Relaxed point defects in ZnMoO4 (P-1)

Each is one defect in a periodic cell, named by the atoms that it adds and removes. Nearby atoms may have rearranged, and its site needn't be the most stable one. Unless it was free, the lattice is the bulk crystal's, which may come from another functional.

P in place of one O atom (Mo12O47PZn12, charge +2, atomic moments summing to 0.9 μB), loosely relaxed in r2SCAN:
72
Lattice="-5.1471 -8.2396 -0.0003 -4.1528 1.6767 -9.1001 8.7619 -8.0463 -0.0199" pbc="T T T"
O -7.041 -7.394 -8.646
O 0.281 -10.188 -8.513
O -1.619 -1.897 -8.532
O -0.012 -7.392 -8.444
O 0.045 -4.218 -8.422
Zn -4.87 -4.155 -8.219
Zn 2.111 -4.114 -8.206
O -7.174 -4.913 -7.955
O -2.831 -4.404 -7.872
Mo -1.338 -3.417 -7.714
O -1.081 -12.568 -7.605
Mo -5.405 -7.607 -7.471
P -7.534 -6.399 -7.511
Mo 0.406 -11.484 -7.383
O -4.795 -5.939 -7.124
O 1.892 -5.789 -6.986
Mo 0.425 -6.812 -6.888
O -5.369 -2.755 -6.848
O -3.256 -10.891 -6.689
O -3.404 -7.986 -6.642
Zn 3.854 -6.019 -6.593
O 3.805 -7.954 -6.468
Zn -2.965 -5.941 -6.451
O -5.982 -8.612 -6.203
O -1.028 -5.953 -6.185
O -1.04 -3.179 -5.962
O 0.816 -8.184 -5.899
Mo -3.092 -9.515 -5.659
Mo 3.814 -9.536 -5.701
O 0.6 -11.352 -5.578
O -1.492 -9.438 -4.982
O -3.347 -1.726 -5.038
O 3.854 -5.134 -4.745
O -3.244 -5.012 -4.71
Zn -1.362 -1.7 -4.653
Zn 0.521 -9.658 -4.563
Zn -1.042 -4.808 -4.476
O -4.289 -9.625 -4.341
O 2.636 -9.543 -4.32
O 0.981 -4.925 -4.323
O 2.647 -12.958 -4.206
Zn 0.657 -12.818 -4.139
Mo 2.511 -5.091 -3.51
Mo -4.534 -5.078 -3.443
O -1.3 -6.468 -3.332
O -1.294 -3.313 -3.202
O 5.661 -6.285 -3.136
O -1.361 -0.513 -3.02
O 0.354 -11.393 -2.762
O 0.467 -8.719 -2.774
Zn -4.449 -8.575 -2.624
Zn 2.602 -8.529 -2.584
O -4.447 -6.65 -2.633
O 2.476 -6.608 -2.625
O 2.717 -3.762 -2.383
O 4.461 -11.843 -2.3
Mo -1.014 -7.789 -2.255
O -2.442 -8.882 -2.215
Mo 6.033 -7.693 -2.194
O 4.538 -8.69 -2.132
Mo -0.997 -2.953 -1.467
O 0.472 -1.906 -1.354
O 2.328 -10.005 -1.192
Mo 0.811 -10.936 -1.122
Zn -2.738 -10.599 -1.037
Zn 4.387 -10.429 -0.845
O 6.408 -10.146 -0.802
O -0.743 -7.152 -0.672
O 6.553 -7.124 -0.648
O -0.72 -4.416 -0.58
O 1.225 -12.401 -0.341
O -0.55 -10.096 -0.166

Cu in place of one Zn atom (CuMo12O48Zn11, charge +1, atomic moments summing to 2 μB), loosely relaxed in r2SCAN:
72
Lattice="-5.1471 -8.2396 -0.0003 -4.1528 1.6767 -9.1001 8.7619 -8.0463 -0.0199" pbc="T T T"
O -6.969 -7.468 -8.562
O -1.823 -1.956 -8.619
O -0.021 -7.33 -8.465
O 0.029 -10.148 -8.446
O -6.958 -4.315 -8.397
O -0.031 -4.183 -8.434
Zn -4.915 -4.159 -8.266
Zn 2.041 -4.062 -8.274
O -1.079 -12.678 -7.828
O -2.895 -4.509 -7.81
Mo 0.392 -11.644 -7.658
Mo -1.443 -3.431 -7.736
Mo -6.572 -6.885 -6.955
O -5.094 -5.875 -6.97
O 1.866 -5.721 -6.964
Mo 0.392 -6.751 -6.893
O -3.165 -10.835 -6.823
O -5.014 -2.681 -6.841
O -3.045 -7.975 -6.52
O 3.896 -7.88 -6.508
Zn -3.117 -6.034 -6.5
Zn 3.813 -5.946 -6.499
O 0.773 -14.036 -6.282
O -1.024 -5.86 -6.177
O -1.09 -3.047 -6.048
O 0.715 -11.318 -5.917
O -6.251 -8.244 -5.944
O 0.753 -8.12 -5.893
Mo -2.989 -9.528 -5.679
Mo 3.951 -9.443 -5.69
O -1.451 -9.653 -4.852
O -3.265 -1.541 -4.872
Zn 0.577 -9.749 -4.705
O -3.185 -5.135 -4.681
O 3.749 -4.996 -4.692
Zn -1.25 -1.645 -4.664
Zn 0.74 -12.994 -4.492
O -4.299 -9.581 -4.423
O 2.668 -9.497 -4.407
Zn -1.1 -4.961 -4.377
O 2.742 -13.045 -4.235
O 0.937 -4.916 -4.137
Mo -4.483 -5.161 -3.408
Mo 2.503 -5.02 -3.385
O 5.718 -6.427 -3.315
O 0.564 -11.486 -3.173
O -1.283 -6.608 -3.18
O -1.25 -3.36 -3.217
O 0.547 -8.764 -2.874
O -1.291 -0.656 -2.852
Zn -4.398 -8.652 -2.625
Zn 2.616 -8.535 -2.623
O -4.449 -6.722 -2.578
O 2.58 -6.574 -2.555
O 4.485 -11.917 -2.27
O 2.735 -3.673 -2.255
Mo -0.921 -7.961 -2.167
Mo 6.032 -7.757 -2.248
O -2.467 -8.966 -2.132
O 4.548 -8.766 -2.143
Mo 0.832 -11.062 -1.469
Mo -0.917 -3.018 -1.484
O 2.331 -10.086 -1.298
O 0.582 -1.981 -1.303
Cu -2.602 -10.491 -0.876
Zn 4.368 -10.446 -0.819
O -0.625 -10.241 -0.792
O 6.445 -10.37 -0.73
O 6.42 -7.117 -0.696
O -0.541 -4.512 -0.702
O 1.111 -12.525 -0.605
O -0.521 -7.317 -0.629

Cu in place of one Zn atom (CuMo12O48Zn11, charge -1), relaxed in r2SCAN:
72
Lattice="-5.1471 -8.2396 -0.0003 -4.1528 1.6767 -9.1001 8.7619 -8.0463 -0.0199" pbc="T T T"
O -0.008 -10.136 -8.473
O -6.998 -7.423 -8.473
O -0.024 -7.327 -8.482
O -6.985 -4.287 -8.428
O 0.011 -4.264 -8.391
O -1.712 -2.015 -8.376
Zn -4.907 -4.173 -8.296
Zn 2.037 -4.07 -8.313
O -1.094 -12.666 -7.82
O -2.9 -4.528 -7.807
Mo 0.377 -11.625 -7.675
Mo -1.396 -3.525 -7.62
O -5.098 -5.839 -6.971
O 1.877 -5.753 -6.96
O -3.242 -10.834 -6.859
Mo -6.58 -6.867 -6.907
Mo 0.389 -6.76 -6.908
O -5.053 -2.701 -6.837
O -3.084 -7.979 -6.53
O 3.89 -7.89 -6.526
Zn -3.151 -6.04 -6.51
Zn 3.827 -5.947 -6.497
O 0.752 -14.006 -6.234
O -1.053 -5.896 -6.216
O 0.732 -11.275 -5.957
O -6.241 -8.259 -5.907
O 0.735 -8.145 -5.92
O -1.067 -3.19 -5.88
Mo -3.024 -9.541 -5.706
Mo 3.934 -9.455 -5.705
O -1.465 -9.69 -4.941
O -3.279 -1.574 -4.9
Zn 0.546 -9.776 -4.66
O -3.217 -5.107 -4.713
O 3.767 -4.999 -4.714
Zn -1.251 -1.627 -4.676
Zn 0.704 -12.985 -4.456
O -4.28 -9.599 -4.404
O 2.666 -9.504 -4.416
Zn -1.077 -4.832 -4.441
O 2.728 -13.043 -4.213
O 0.934 -4.916 -4.238
Mo -4.479 -5.17 -3.42
Mo 2.477 -5.06 -3.429
O 0.516 -11.442 -3.223
O -1.255 -6.44 -3.231
O 5.694 -6.368 -3.224
O -1.26 -3.303 -3.182
O 0.514 -8.727 -2.919
O -1.297 -0.578 -2.919
Zn -4.338 -8.685 -2.597
Zn 2.584 -8.547 -2.618
O -4.435 -6.739 -2.611
O 2.537 -6.62 -2.585
O 4.517 -11.938 -2.273
O 2.667 -3.772 -2.279
O -2.393 -8.826 -2.194
O 4.554 -8.766 -2.192
Mo -0.925 -7.83 -2.234
Mo 6.037 -7.754 -2.237
Mo 0.9 -11.12 -1.483
Mo -0.943 -2.961 -1.446
O 2.39 -10.089 -1.348
O 0.491 -1.914 -1.275
Cu -2.54 -10.614 -0.783
Zn 4.374 -10.437 -0.849
O 1.253 -12.623 -0.68
O -0.455 -10.369 -0.703
O 6.402 -10.273 -0.718
O 6.453 -7.195 -0.659
O -0.532 -7.265 -0.648
O -0.571 -4.451 -0.628

Cu in place of one Zn atom (CuMo12O48Zn11, atomic moments summing to 1 μB), loosely relaxed in r2SCAN:
72
Lattice="-5.1471 -8.2396 -0.0003 -4.1528 1.6767 -9.1001 8.7619 -8.0463 -0.0199" pbc="T T T"
O -1.787 -1.965 -8.602
O 0.011 -10.145 -8.456
O -6.956 -7.463 -8.469
O -0.033 -7.315 -8.461
O -6.971 -4.31 -8.407
O -0.013 -4.197 -8.439
Zn -4.913 -4.159 -8.292
Zn 2.048 -4.062 -8.295
O -1.084 -12.676 -7.822
O -2.885 -4.503 -7.82
Mo 0.385 -11.638 -7.663
Mo -1.422 -3.439 -7.732
O -5.083 -5.831 -6.959
O 1.858 -5.72 -6.958
Mo -6.562 -6.853 -6.897
Mo 0.386 -6.747 -6.889
O -5.041 -2.675 -6.87
O -3.174 -10.833 -6.834
O -3.063 -7.973 -6.514
O 3.885 -7.871 -6.532
Zn -3.12 -6.027 -6.509
Zn 3.813 -5.938 -6.497
O 0.763 -14.004 -6.247
O -1.039 -5.865 -6.174
O -1.07 -3.049 -6.045
O 0.721 -11.291 -5.935
O -6.226 -8.208 -5.875
O 0.745 -8.127 -5.901
Mo -2.998 -9.531 -5.683
Mo 3.939 -9.439 -5.722
O -1.455 -9.65 -4.87
O -3.273 -1.554 -4.923
Zn 0.567 -9.756 -4.679
O -3.191 -5.139 -4.687
O 3.732 -4.987 -4.707
Zn -1.256 -1.64 -4.671
Zn 0.717 -12.97 -4.466
O -4.286 -9.605 -4.411
O 2.673 -9.496 -4.427
Zn -1.108 -4.972 -4.354
O 2.741 -13.078 -4.218
O 0.904 -4.964 -4.143
Mo -4.477 -5.201 -3.406
Mo 2.483 -5.042 -3.394
O 5.685 -6.365 -3.264
O 0.553 -11.442 -3.207
O -1.349 -6.625 -3.163
O -1.283 -3.339 -3.246
O 0.549 -8.716 -2.903
O -1.317 -0.594 -2.917
Zn -4.373 -8.699 -2.603
Zn 2.623 -8.529 -2.642
O -4.425 -6.766 -2.586
O 2.592 -6.589 -2.548
O 4.499 -11.966 -2.262
O 2.696 -3.723 -2.266
O 4.563 -8.755 -2.18
Mo -0.933 -7.975 -2.158
Mo 6.033 -7.73 -2.25
O -2.433 -9.021 -2.078
Mo 0.918 -11.081 -1.485
Mo -0.977 -3.013 -1.494
O 2.419 -10.086 -1.358
O 0.434 -1.944 -1.3
Cu -2.583 -10.517 -0.813
Zn 4.373 -10.441 -0.833
O -0.423 -10.233 -0.752
O 6.386 -10.343 -0.736
O 6.445 -7.15 -0.677
O -0.585 -4.51 -0.703
O 1.205 -12.564 -0.635
O -0.519 -7.32 -0.625

As in place of one Mo atom (AsMo11O48Zn12, charge -1), loosely relaxed in r2SCAN:
72
Lattice="-5.1471 -8.2396 -0.0003 -4.1528 1.6767 -9.1001 8.7619 -8.0463 -0.0199" pbc="T T T"
O -7.009 -7.414 -8.512
O 0.022 -7.332 -8.463
O -1.778 -2 -8.467
O 0.005 -4.204 -8.395
O 0.025 -10.131 -8.268
O -7.075 -4.435 -8.265
Zn -5.07 -4.164 -8.27
Zn 2.149 -4.039 -8.279
O -1.016 -12.62 -7.751
O -2.891 -4.518 -7.842
Mo -1.418 -3.493 -7.66
As 0.392 -11.624 -7.612
O -5.094 -5.808 -6.956
O 1.888 -5.7 -6.957
O -3.258 -10.794 -6.871
Mo -6.566 -6.86 -6.937
Mo 0.411 -6.72 -6.898
O -4.989 -2.67 -6.86
O 3.79 -7.867 -6.584
O -3.048 -7.942 -6.516
Zn -3.148 -6.007 -6.52
Zn 3.879 -5.909 -6.535
O -1.044 -5.837 -6.242
O 0.76 -14.253 -6.089
O -6.1 -8.276 -6.038
O 0.71 -11.408 -5.923
O 0.736 -8.07 -5.856
O -1.11 -3.137 -5.923
Mo -3.015 -9.515 -5.71
Mo 3.933 -9.407 -5.738
O -1.467 -9.687 -4.924
O -3.262 -1.428 -4.946
Zn 0.56 -9.794 -4.781
O -3.202 -5.082 -4.707
O 3.732 -5.035 -4.691
Zn -1.248 -1.568 -4.71
Zn 0.725 -12.955 -4.521
Zn -1.096 -4.834 -4.459
O -4.283 -9.591 -4.414
O 2.67 -9.515 -4.439
O 2.747 -13.048 -4.181
O 0.916 -4.913 -4.2
Mo -4.459 -5.161 -3.4
Mo 2.468 -5.088 -3.414
O -1.262 -6.498 -3.262
O 0.551 -11.459 -3.2
O 5.681 -6.333 -3.177
O -1.286 -3.307 -3.198
O 0.513 -8.761 -2.916
O -1.301 -0.562 -2.924
Zn -4.366 -8.671 -2.614
Zn 2.616 -8.604 -2.627
O -4.391 -6.736 -2.608
O 2.506 -6.659 -2.6
O 2.691 -3.798 -2.251
O 4.526 -11.938 -2.238
O -2.402 -8.894 -2.192
O 4.562 -8.764 -2.157
Mo -0.924 -7.869 -2.248
Mo 6.027 -7.735 -2.217
Mo 0.886 -11.117 -1.481
Mo -0.946 -2.985 -1.471
O 2.381 -10.109 -1.304
O 0.537 -1.961 -1.32
Zn -2.575 -10.541 -0.835
O 1.233 -12.613 -0.685
Zn 4.373 -10.571 -0.698
O -0.517 -10.385 -0.718
O 6.425 -10.292 -0.73
O -0.564 -7.268 -0.671
O -0.617 -4.487 -0.671
O 6.455 -7.184 -0.636

As in place of one Mo atom (AsMo11O48Zn12, charge +1), loosely relaxed in r2SCAN:
72
Lattice="-5.1471 -8.2396 -0.0003 -4.1528 1.6767 -9.1001 8.7619 -8.0463 -0.0199" pbc="T T T"
O 0.224 -10.33 -8.598
O -1.814 -2.017 -8.495
O -0.011 -7.455 -8.404
O -0.014 -4.212 -8.448
O -7.043 -7.52 -8.292
O -6.966 -4.729 -8.294
Zn 1.996 -4.059 -8.299
Zn -4.775 -4.107 -8.249
O -2.849 -4.557 -7.785
O -1.148 -12.599 -7.728
Mo -1.4 -3.484 -7.668
Mo 0.402 -11.731 -7.627
As -6.628 -6.243 -7.137
O 1.848 -5.746 -6.963
O -3.259 -10.813 -6.867
O -6.481 -8.024 -6.886
Mo 0.395 -6.797 -6.858
O -5.09 -5.643 -6.841
O -5.026 -2.646 -6.849
O -3.067 -7.974 -6.605
O 3.87 -7.857 -6.511
Zn -3.13 -6.059 -6.476
Zn 3.78 -5.949 -6.456
O 0.776 -13.848 -6.221
O -1.037 -5.9 -6.195
O 0.708 -11.173 -5.989
O -1.043 -3.131 -5.954
O 0.752 -8.121 -5.795
Mo -3.066 -9.504 -5.733
Mo 3.978 -9.414 -5.696
O -1.544 -9.662 -4.888
O -3.197 -1.474 -4.933
O -3.177 -5.133 -4.679
O 3.784 -5.028 -4.692
Zn 0.507 -9.744 -4.622
O -4.421 -9.452 -4.504
Zn -1.28 -1.791 -4.544
Zn 0.747 -13.042 -4.352
O 2.721 -9.503 -4.403
Zn -1.081 -4.935 -4.404
O 0.933 -4.945 -4.216
O 2.751 -13.018 -4.147
Mo -4.449 -5.152 -3.379
Mo 2.484 -5.09 -3.425
O 0.538 -11.434 -3.223
O 5.687 -6.393 -3.175
O -1.243 -3.356 -3.177
O -1.262 -6.509 -3.131
O -1.29 -0.597 -2.889
O 0.507 -8.753 -2.847
Zn -4.365 -8.644 -2.625
Zn 2.611 -8.573 -2.616
O 2.535 -6.639 -2.587
O -4.416 -6.704 -2.534
O 4.571 -11.889 -2.274
O 2.691 -3.787 -2.284
Mo 6.048 -7.767 -2.183
O -2.441 -8.872 -2.061
O 4.559 -8.768 -2.121
Mo -0.926 -7.884 -2.135
Mo 0.874 -11.102 -1.482
Mo -0.918 -2.979 -1.441
O 2.365 -10.102 -1.31
O 0.557 -1.956 -1.3
Zn -2.564 -10.593 -0.856
Zn 4.387 -10.438 -0.841
O 1.217 -12.6 -0.689
O -0.528 -10.365 -0.721
O 6.459 -10.257 -0.728
O -0.518 -7.307 -0.561
O 6.484 -7.186 -0.62
O -0.61 -4.478 -0.625

As in place of one Mo atom (AsMo11O48Zn12, atomic moments summing to 0.9 μB), loosely relaxed in r2SCAN:
72
Lattice="-5.1471 -8.2396 -0.0003 -4.1528 1.6767 -9.1001 8.7619 -8.0463 -0.0199" pbc="T T T"
O -0.022 -7.316 -8.464
O -6.992 -4.232 -8.476
O -1.827 -2.026 -8.46
O -0.044 -10.106 -8.413
O -0.045 -4.207 -8.39
O -6.961 -7.493 -8.328
Zn -4.951 -4.182 -8.27
Zn 2.032 -4.077 -8.289
O -1.075 -12.68 -7.823
O -2.931 -4.539 -7.759
Mo 0.377 -11.61 -7.67
Mo -1.453 -3.503 -7.627
O 1.868 -5.735 -6.963
O -3.242 -10.815 -6.875
Mo 0.377 -6.735 -6.889
O -5.18 -5.799 -6.934
As -6.532 -6.775 -6.826
O -5.021 -2.697 -6.827
O 3.836 -7.894 -6.564
O -3.013 -7.965 -6.525
Zn -3.204 -6.046 -6.459
Zn 3.866 -5.968 -6.545
O 0.859 -14.035 -6.261
O -1.04 -5.813 -6.218
O -6.146 -8.197 -5.997
O 0.739 -11.302 -5.94
O 0.687 -8.105 -5.866
O -1.103 -3.111 -5.912
Mo -3.014 -9.532 -5.711
Mo 3.933 -9.436 -5.711
O -1.483 -9.729 -4.9
O -3.27 -1.483 -4.907
O 3.799 -5.021 -4.755
Zn 0.539 -9.769 -4.677
O -3.211 -5.109 -4.676
Zn -1.262 -1.531 -4.724
Zn 0.756 -12.996 -4.488
O -4.309 -9.556 -4.436
O 2.656 -9.505 -4.428
Zn -1.073 -4.836 -4.435
O 0.96 -4.893 -4.238
O 2.746 -13.008 -4.134
Mo 2.515 -5.07 -3.468
Mo -4.459 -5.164 -3.362
O 5.697 -6.398 -3.26
O 0.533 -11.469 -3.199
O -1.251 -6.487 -3.215
O -1.246 -3.351 -3.145
O 0.502 -8.754 -2.889
O -1.295 -0.61 -2.899
O 2.546 -6.636 -2.653
Zn -4.356 -8.689 -2.596
Zn 2.597 -8.573 -2.632
O -4.425 -6.747 -2.58
O 2.733 -3.796 -2.297
O 4.549 -11.945 -2.201
O 4.55 -8.782 -2.173
Mo -0.918 -7.855 -2.2
Mo 6.028 -7.762 -2.242
O -2.407 -8.87 -2.097
Mo 0.88 -11.135 -1.476
Mo -0.912 -2.991 -1.433
O 2.355 -10.099 -1.326
O 0.576 -1.953 -1.279
Zn -2.56 -10.57 -0.804
Zn 4.374 -10.43 -0.815
O 1.249 -12.627 -0.679
O -0.525 -10.421 -0.702
O 6.441 -10.316 -0.697
O 6.416 -7.174 -0.669
O -0.502 -7.278 -0.633
O -0.539 -4.475 -0.629

As in place of one Mo atom (AsMo11O48Zn12, charge +3), loosely relaxed in r2SCAN:
72
Lattice="-5.1471 -8.2396 -0.0003 -4.1528 1.6767 -9.1001 8.7619 -8.0463 -0.0199" pbc="T T T"
O -6.937 -7.55 -8.559
O 0.152 -10.336 -8.491
O 0.031 -4.326 -8.453
O -0.016 -7.509 -8.431
O -7.044 -4.701 -8.417
O -1.696 -2.053 -8.386
Zn 2.004 -4.083 -8.339
As -6.104 -6.169 -8.142
Zn -4.48 -3.855 -8.117
O -2.732 -4.63 -7.81
O -1.177 -12.635 -7.642
Mo 0.37 -11.762 -7.588
Mo -1.291 -3.554 -7.627
O -4.988 -5.655 -6.98
O -3.337 -10.874 -6.914
Mo 0.386 -6.918 -6.866
O 1.778 -5.778 -6.928
O -5.06 -2.577 -6.813
O -3.157 -8.045 -6.69
O 3.91 -7.79 -6.462
O -7.172 -6.661 -6.467
Zn -3.082 -6.134 -6.459
Zn 3.609 -5.93 -6.377
O 0.655 -13.879 -6.194
O -1.039 -6.078 -6.127
O 0.742 -11.332 -5.923
O 0.828 -8.271 -5.871
O -0.99 -3.292 -5.879
Mo -3.098 -9.563 -5.796
Mo 4.016 -9.354 -5.658
O -1.532 -9.709 -5.027
O -3.127 -1.446 -4.981
O -3.197 -5.173 -4.687
Zn 0.484 -9.792 -4.639
O 3.799 -5.005 -4.642
O -4.44 -9.505 -4.55
Zn -1.258 -1.864 -4.524
O 2.792 -9.46 -4.352
Zn -1.065 -4.939 -4.438
Zn 0.719 -13.001 -4.241
O 2.696 -13.048 -4.192
O 0.955 -4.924 -4.114
Mo -4.496 -5.177 -3.412
Mo 2.505 -5.091 -3.347
O 0.543 -11.361 -3.219
O 5.691 -6.424 -3.191
O -1.225 -6.488 -3.075
O -1.278 -3.412 -3.145
O 0.494 -8.685 -2.9
O -1.296 -0.662 -2.86
Zn -4.423 -8.667 -2.682
Zn 2.692 -8.566 -2.574
O -4.449 -6.728 -2.571
O 2.551 -6.651 -2.536
O -2.415 -8.891 -2.407
O 4.508 -11.936 -2.274
Mo -0.971 -7.936 -2.206
Mo 6.08 -7.774 -2.171
O 2.783 -3.81 -2.196
O 4.621 -8.812 -2.074
Mo 0.849 -11.042 -1.466
Mo -0.856 -3.056 -1.438
O 0.612 -1.996 -1.369
O 2.351 -10.078 -1.299
Zn 4.435 -10.493 -0.852
Zn -2.589 -10.672 -0.813
O -0.565 -10.205 -0.815
O 1.115 -12.544 -0.668
O 6.523 -10.421 -0.653
O -0.425 -4.569 -0.675
O 6.546 -7.183 -0.618
O -0.857 -7.441 -0.407

As in place of one Mo atom (AsMo11O48Zn12, charge +2, atomic moments summing to 0.9 μB), loosely relaxed in r2SCAN:
72
Lattice="-5.1471 -8.2396 -0.0003 -4.1528 1.6767 -9.1001 8.7619 -8.0463 -0.0199" pbc="T T T"
O -6.978 -7.521 -8.653
O 0.17 -10.34 -8.525
O 0.037 -4.31 -8.462
O -0.004 -7.501 -8.434
O -7.037 -4.696 -8.397
O -1.68 -2.038 -8.362
Zn 2.014 -4.083 -8.346
As -6.172 -6.197 -8.093
Zn -4.527 -3.912 -8.133
O -2.728 -4.611 -7.835
O -1.195 -12.59 -7.636
Mo 0.369 -11.75 -7.581
Mo -1.287 -3.549 -7.625
O -4.98 -5.647 -7.02
O -3.364 -10.85 -6.931
Mo 0.39 -6.894 -6.869
O 1.78 -5.767 -6.936
O -5.022 -2.57 -6.832
O -3.159 -8.031 -6.688
Zn -3.093 -6.114 -6.485
O 3.902 -7.785 -6.442
O -7.171 -6.634 -6.398
Zn 3.632 -5.907 -6.369
O 0.651 -13.758 -6.176
O -1.048 -6.053 -6.149
O 0.757 -11.242 -5.955
O 0.82 -8.234 -5.853
O -0.996 -3.295 -5.872
Mo -3.106 -9.551 -5.802
Mo 4.023 -9.353 -5.663
O -1.538 -9.711 -5.045
O -3.122 -1.433 -4.971
O -3.19 -5.185 -4.694
Zn 0.486 -9.768 -4.635
O -4.443 -9.505 -4.552
O 3.752 -5.007 -4.614
Zn -1.261 -1.869 -4.525
O 2.797 -9.475 -4.358
Zn -1.078 -4.958 -4.431
Zn 0.735 -13.034 -4.244
O 2.733 -13.036 -4.138
O 0.924 -4.956 -4.104
Mo -4.461 -5.195 -3.389
Mo 2.476 -5.111 -3.331
O 0.54 -11.37 -3.242
O 5.685 -6.431 -3.177
O -1.244 -6.493 -3.064
O -1.292 -3.417 -3.149
O 0.504 -8.683 -2.882
O -1.291 -0.659 -2.87
Zn -4.406 -8.691 -2.675
Zn 2.687 -8.58 -2.584
O -4.423 -6.753 -2.551
O 2.551 -6.67 -2.513
O -2.403 -8.921 -2.427
O 4.572 -11.952 -2.261
Mo -0.978 -7.943 -2.193
Mo 6.083 -7.788 -2.171
O 2.739 -3.832 -2.172
O 4.627 -8.827 -2.08
Mo 0.873 -11.065 -1.493
Mo -0.869 -3.07 -1.439
O 0.591 -2.017 -1.386
O 2.378 -10.102 -1.316
Zn -2.574 -10.674 -0.807
Zn 4.44 -10.504 -0.842
O -0.526 -10.242 -0.815
O 1.141 -12.573 -0.698
O -0.439 -4.581 -0.672
O 6.527 -10.409 -0.645
O 6.553 -7.203 -0.616
O -0.897 -7.458 -0.416

Nb in place of one Mo atom (Mo11NbO48Zn12, charge +1), loosely relaxed in r2SCAN:
72
Lattice="-5.1471 -8.2396 -0.0003 -4.1528 1.6767 -9.1001 8.7619 -8.0463 -0.0199" pbc="T T T"
O -0.147 -7.286 -8.584
O -0.015 -10.127 -8.473
O -7.032 -7.38 -8.503
O -7.006 -4.292 -8.412
O -0.084 -4.138 -8.405
Zn -4.925 -4.217 -8.288
Zn 1.988 -4.05 -8.252
O -1.888 -1.928 -8.151
O -1.087 -12.683 -7.881
O -2.927 -4.545 -7.753
Mo 0.353 -11.62 -7.688
Mo -1.476 -3.485 -7.553
O 1.817 -5.743 -7.057
Mo 0.323 -6.74 -7.012
Mo -6.606 -6.883 -6.905
O -5.145 -5.842 -6.942
O -3.272 -10.827 -6.842
O -5.066 -2.77 -6.821
O 3.894 -7.956 -6.655
Zn 3.779 -6.047 -6.683
O -3.121 -8.011 -6.475
Zn -3.186 -6.097 -6.513
O 0.735 -14.06 -6.188
O -1.055 -5.876 -6.206
O 0.717 -8.133 -6.066
O -6.236 -8.281 -5.958
O 0.713 -11.263 -5.936
Mo 3.927 -9.479 -5.752
O -1.093 -3.246 -5.802
Mo -3.052 -9.572 -5.654
O 3.746 -4.962 -4.997
O -1.476 -9.668 -4.913
O -3.294 -1.575 -4.919
Zn 0.522 -9.634 -4.81
O -3.297 -5.193 -4.687
Zn -1.272 -1.613 -4.662
Zn 0.809 -12.808 -4.614
O 2.622 -9.494 -4.489
O 2.483 -4.341 -4.498
O -4.337 -9.599 -4.362
Zn -1.305 -4.836 -4.449
O 2.652 -13.06 -4.04
O -1.094 -6.455 -3.306
Mo -4.506 -5.198 -3.336
O -1.188 -3.356 -3.157
O 5.277 -6.218 -3.097
O 0.095 -11.792 -3.03
O -1.404 -0.372 -3.012
O 0.465 -8.903 -2.925
Nb 3.388 -5.116 -2.931
Zn 2.547 -8.596 -2.673
Zn -4.375 -8.662 -2.591
O 2.537 -6.698 -2.582
O -4.422 -6.733 -2.483
Mo -0.891 -7.855 -2.268
Mo 5.916 -7.686 -2.255
O 4.592 -11.953 -2.245
O -2.387 -8.815 -2.177
O 4.562 -8.826 -2.203
O 2.793 -3.929 -1.686
O 2.339 -10.229 -1.52
Mo 0.786 -11.156 -1.449
Mo -0.908 -3.008 -1.415
O 0.509 -1.896 -1.293
Zn 4.345 -10.455 -0.863
Zn -2.604 -10.536 -0.692
O 6.424 -10.327 -0.741
O -0.498 -7.291 -0.69
O 6.346 -7.194 -0.675
O 1.217 -12.589 -0.583
O -0.465 -10.339 -0.565
O -0.535 -4.473 -0.579

Nb in place of one Mo atom (Mo11NbO48Zn12, charge +3), loosely relaxed in r2SCAN:
72
Lattice="-5.1471 -8.2396 -0.0003 -4.1528 1.6767 -9.1001 8.7619 -8.0463 -0.0199" pbc="T T T"
O -7.244 -7.031 -8.662
O -0.039 -4.06 -8.462
O -1.851 -1.842 -8.496
O -0.092 -7.311 -8.432
O -0.085 -10.06 -8.277
O -6.96 -4.108 -8.253
Zn 2.013 -4.106 -8.313
Zn -4.931 -4.117 -8.176
O -2.872 -4.484 -7.862
O -0.996 -12.729 -7.758
Mo -1.454 -3.367 -7.714
Nb -5.353 -7.526 -7.58
Mo 0.35 -11.551 -7.522
O -7.238 -6.536 -7.467
O 1.778 -5.666 -7.035
Mo 0.352 -6.755 -6.872
O -3.377 -7.911 -6.822
O -4.945 -5.819 -6.834
O -4.976 -2.609 -6.805
O -3.15 -10.844 -6.738
Zn 3.669 -5.957 -6.563
O 3.978 -7.81 -6.455
Zn -3.046 -5.873 -6.413
O -5.953 -8.612 -6.305
O -1.123 -5.987 -6.091
O -1.116 -3.161 -5.983
O 0.869 -8.12 -5.943
Mo -3.041 -9.431 -5.757
O 0.62 -11.37 -5.725
Mo 3.969 -9.388 -5.648
O -1.46 -9.323 -5.056
O 3.813 -5.083 -4.787
O -3.255 -1.508 -4.833
Zn 0.572 -9.646 -4.669
Zn -1.249 -1.627 -4.714
O -3.208 -5.049 -4.606
O -4.222 -9.528 -4.423
O 2.65 -9.502 -4.385
O 0.921 -5.084 -4.328
Zn -1.102 -4.91 -4.34
Zn 0.673 -12.858 -4.238
O 2.66 -12.944 -4.12
Mo 2.477 -5.182 -3.544
O 5.658 -6.414 -3.357
Mo -4.538 -5.116 -3.349
O -1.226 -3.34 -3.171
O -1.318 -6.488 -3.009
O -1.3 -0.594 -2.959
O 0.372 -11.458 -2.851
O 0.42 -8.768 -2.781
O 2.543 -6.708 -2.689
Zn -4.443 -8.634 -2.579
Zn 2.659 -8.624 -2.604
O -4.475 -6.706 -2.59
O 2.674 -3.881 -2.394
Mo 6.035 -7.736 -2.291
O -2.445 -9.002 -2.156
O 4.455 -11.936 -2.15
O 4.589 -8.791 -2.106
Mo -1.018 -7.914 -2.092
Mo -0.937 -3.05 -1.424
O 0.507 -1.944 -1.283
Mo 0.819 -11.01 -1.211
O 2.309 -10.038 -1.223
Zn 2.422 -2.511 -1.074
Zn 4.404 -10.448 -0.761
O 6.477 -7.085 -0.755
O 6.431 -10.399 -0.66
O -0.522 -4.546 -0.656
O 1.276 -12.46 -0.425
O -0.769 -7.514 -0.384
O -0.611 -10.268 -0.259
